Relaxed structures from a DFT study of O at the Σ3 (111)[1-10] symmetric tilt grain boundary in fcc Al

They can include metastable forms and reference structures, such as a clean host or a free molecule. Learned potentials proposed many of the starting structures, and made any amorphous part.

A slab (Al144O), relaxed in r2SCAN with the first 12 atoms held:
145
Lattice="8.4739 4.8924 0 -8.4739 4.8924 0 0 0 38.86" pbc="T T F"
Al -2.118 1.223 20.611
Al 0.707 1.223 20.611
Al -6.355 3.669 20.611
Al -3.53 3.669 20.611
Al -0.706 3.669 20.611
Al 2.119 3.669 20.611
Al 4.944 3.669 20.611
Al -4.943 6.115 20.611
Al -2.118 6.115 20.611
Al 0.707 6.115 20.611
Al 3.531 6.115 20.611
Al -0.706 8.561 20.611
Al -2.118 1.223 6.692
Al 0.708 1.223 6.696
Al -6.354 3.669 6.691
Al -3.53 3.669 6.69
Al -0.705 3.67 6.691
Al 2.12 3.67 6.692
Al 4.945 3.67 6.689
Al -4.941 6.116 6.692
Al -2.118 6.116 6.688
Al 0.707 6.115 6.69
Al 3.532 6.115 6.688
Al -0.705 8.561 6.692
Al -3.53 2.038 9.027
Al -0.706 2.039 9.029
Al 2.121 2.039 9.029
Al -7.767 4.484 9.029
Al -4.942 4.484 9.027
Al -2.118 4.485 9.026
Al 0.707 4.485 9.027
Al 3.533 4.485 9.027
Al 6.356 4.484 9.028
Al -3.529 6.932 9.027
Al -0.706 6.931 9.027
Al 2.12 6.93 9.026
Al -2.122 2.851 11.339
Al 0.703 2.852 11.339
Al 3.528 2.852 11.34
Al -6.358 5.297 11.339
Al -3.534 5.298 11.34
Al -0.71 5.298 11.339
Al 2.116 5.298 11.34
Al 4.94 5.297 11.34
Al 7.764 5.297 11.34
Al -2.122 7.744 11.34
Al 0.703 7.744 11.339
Al 3.528 7.743 11.339
Al 0.705 1.222 13.665
Al -3.532 3.668 13.662
Al -0.708 3.668 13.663
Al 2.117 3.668 13.664
Al 4.942 3.668 13.664
Al -4.944 6.114 13.664
Al -2.12 6.115 13.664
Al 0.705 6.114 13.662
Al 3.53 6.113 13.664
Al 6.354 6.114 13.664
Al -0.708 8.561 13.664
Al 2.117 8.56 13.663
Al -3.528 2.039 15.981
Al -0.704 2.04 15.983
Al 2.123 2.04 15.982
Al -7.765 4.485 15.983
Al -4.94 4.485 15.982
Al -2.115 4.485 15.981
Al 0.709 4.486 15.982
Al 3.533 4.486 15.981
Al 6.357 4.485 15.983
Al -3.528 6.932 15.981
Al -0.704 6.932 15.981
Al 2.121 6.933 15.981
Al -2.124 2.851 18.287
Al 0.702 2.851 18.286
Al 3.528 2.851 18.286
Al -6.359 5.297 18.286
Al -3.535 5.298 18.286
Al -0.71 5.297 18.287
Al 2.115 5.296 18.286
Al 4.938 5.298 18.286
Al 7.763 5.296 18.287
Al -2.122 7.742 18.286
Al 0.702 7.742 18.287
Al 3.527 7.743 18.287
Al -0.7 0.41 22.941
Al -4.937 2.856 22.939
Al -2.111 2.854 22.939
Al 0.712 2.855 22.942
Al 3.538 2.857 22.937
Al -6.351 5.304 22.942
Al -3.525 5.303 22.938
Al -0.7 5.303 22.939
Al 2.125 5.303 22.938
Al 4.95 5.302 22.941
Al -2.113 7.75 22.941
Al 0.711 7.751 22.939
Al -3.523 2.041 25.248
Al 2.124 2.041 25.249
Al -4.937 4.49 25.246
Al -2.113 4.489 25.244
Al 0.714 4.487 25.246
Al 3.536 4.489 25.244
Al 6.364 4.489 25.248
Al -3.525 6.932 25.244
Al -0.699 6.935 25.248
Al 2.125 6.933 25.244
Al -0.701 2.041 25.253
Al -7.762 4.487 25.253
Al -2.11 1.224 27.574
Al 0.716 1.228 27.577
Al -6.346 3.678 27.578
Al -3.52 3.672 27.568
Al -0.693 3.671 27.578
Al 2.127 3.673 27.577
Al 4.95 3.672 27.565
Al -4.935 6.12 27.577
Al -2.11 6.12 27.559
Al 0.714 6.122 27.568
Al 3.54 6.119 27.559
Al -0.701 8.567 27.574
Al -0.699 0.411 29.898
Al -4.93 2.852 29.875
Al -2.108 2.859 29.878
Al 0.717 2.866 29.896
Al 3.543 2.861 29.877
Al -6.338 5.303 29.896
Al -3.511 5.311 29.872
Al -0.701 5.311 29.875
Al 2.138 5.311 29.872
Al 4.945 5.309 29.87
Al -2.11 7.743 29.87
Al 0.717 7.751 29.878
Al -3.509 2.029 32.224
Al -4.879 4.464 32.172
Al -2.085 4.492 32.227
Al 0.721 4.55 32.172
Al 3.525 4.491 32.223
Al 6.318 4.463 32.171
Al -3.527 6.922 32.223
Al -0.702 6.953 32.224
Al 2.142 6.956 32.227
Al -0.736 2.07 32.261
Al 2.174 2.07 32.262
Al 0.719 9.335 32.261
O 0.719 1.23 33.015

A slab (Al144O), relaxed in r2SCAN with the first 12 atoms held:
145
Lattice="8.4739 4.8924 0 -8.4739 4.8924 0 0 0 38.86" pbc="T T F"
Al -2.118 1.223 20.611
Al 0.707 1.223 20.611
Al -6.355 3.669 20.611
Al -3.53 3.669 20.611
Al -0.706 3.669 20.611
Al 2.119 3.669 20.611
Al 4.944 3.669 20.611
Al -4.943 6.115 20.611
Al -2.118 6.115 20.611
Al 0.707 6.115 20.611
Al 3.531 6.115 20.611
Al -0.706 8.561 20.611
Al -2.117 1.223 6.69
Al 0.708 1.224 6.695
Al -6.353 3.669 6.695
Al -3.528 3.67 6.691
Al -0.704 3.671 6.689
Al 2.121 3.67 6.691
Al 4.946 3.67 6.689
Al -4.94 6.117 6.695
Al -2.115 6.117 6.689
Al 0.708 6.115 6.69
Al 3.534 6.116 6.689
Al -0.705 8.562 6.692
Al -3.529 2.038 9.027
Al -0.705 2.039 9.028
Al 2.121 2.04 9.029
Al -7.767 4.485 9.03
Al -4.94 4.485 9.029
Al -2.116 4.485 9.027
Al 0.707 4.486 9.027
Al 3.533 4.485 9.027
Al 6.357 4.485 9.027
Al -3.528 6.932 9.028
Al -0.705 6.931 9.027
Al 2.12 6.931 9.028
Al -2.121 2.852 11.339
Al 0.703 2.852 11.339
Al 3.529 2.852 11.34
Al -6.358 5.298 11.339
Al -3.533 5.298 11.34
Al -0.709 5.298 11.34
Al 2.116 5.298 11.339
Al 4.941 5.298 11.34
Al 7.765 5.298 11.34
Al -2.121 7.744 11.341
Al 0.703 7.744 11.34
Al 3.528 7.744 11.339
Al 0.705 1.222 13.664
Al -3.532 3.668 13.662
Al -0.707 3.668 13.663
Al 2.118 3.668 13.663
Al 4.944 3.668 13.665
Al -4.943 6.115 13.665
Al -2.119 6.115 13.665
Al 0.705 6.115 13.664
Al 3.53 6.114 13.663
Al 6.355 6.114 13.664
Al -0.706 8.561 13.664
Al 2.118 8.56 13.664
Al -3.528 2.04 15.982
Al -0.703 2.04 15.982
Al 2.122 2.041 15.984
Al -7.765 4.485 15.984
Al -4.939 4.485 15.984
Al -2.115 4.486 15.981
Al 0.71 4.486 15.982
Al 3.534 4.486 15.981
Al 6.359 4.486 15.982
Al -3.526 6.933 15.982
Al -0.703 6.932 15.982
Al 2.122 6.932 15.982
Al -2.122 2.852 18.286
Al 0.702 2.851 18.288
Al 3.53 2.853 18.287
Al -6.359 5.297 18.287
Al -3.532 5.299 18.286
Al -0.709 5.297 18.285
Al 2.116 5.297 18.286
Al 4.94 5.298 18.285
Al 7.763 5.298 18.286
Al -2.121 7.744 18.287
Al 0.702 7.742 18.286
Al 3.527 7.743 18.288
Al -0.702 0.408 22.94
Al -4.939 2.855 22.941
Al -2.114 2.856 22.939
Al 0.71 2.856 22.941
Al 3.537 2.855 22.938
Al -6.351 5.302 22.942
Al -3.525 5.303 22.938
Al -0.702 5.302 22.94
Al 2.123 5.301 22.939
Al 4.948 5.301 22.94
Al -2.113 7.748 22.941
Al 0.71 7.748 22.94
Al -3.524 2.038 25.248
Al -0.706 2.04 25.243
Al 2.124 2.04 25.247
Al -7.765 4.485 25.248
Al -4.938 4.486 25.247
Al -2.115 4.487 25.247
Al 0.71 4.488 25.248
Al 3.536 4.484 25.247
Al 6.359 4.488 25.248
Al -3.526 6.932 25.241
Al -0.7 6.93 25.248
Al 2.121 6.928 25.243
Al 0.7 1.231 27.549
Al 2.124 8.55 27.549
Al -2.117 1.225 27.578
Al -3.529 3.674 27.573
Al -0.705 3.674 27.58
Al 2.125 3.665 27.573
Al 4.954 3.672 27.578
Al -4.925 6.124 27.55
Al -2.108 6.121 27.577
Al 0.71 6.113 27.578
Al 3.537 6.111 27.58
Al -0.697 8.565 27.57
Al -6.347 5.303 29.769
Al -0.691 0.413 29.888
Al 0.717 2.846 29.888
Al 3.536 2.847 29.886
Al -4.942 2.863 29.887
Al -2.124 2.864 29.889
Al -3.532 5.305 29.886
Al -0.699 5.302 29.897
Al 2.126 5.286 29.89
Al 4.95 5.301 29.897
Al -2.099 7.755 29.885
Al 0.72 7.753 29.888
Al -0.77 2.082 32.19
Al 2.129 2.107 32.231
Al -4.877 4.456 32.227
Al -2.119 4.508 32.24
Al 0.702 4.467 32.243
Al 3.553 4.469 32.24
Al 6.375 4.508 32.239
Al -0.674 6.933 32.239
Al 2.126 6.851 32.191
Al 4.927 6.933 32.243
Al -3.449 6.976 32.187
Al 0.659 9.348 32.231
O -6.345 5.304 32.952
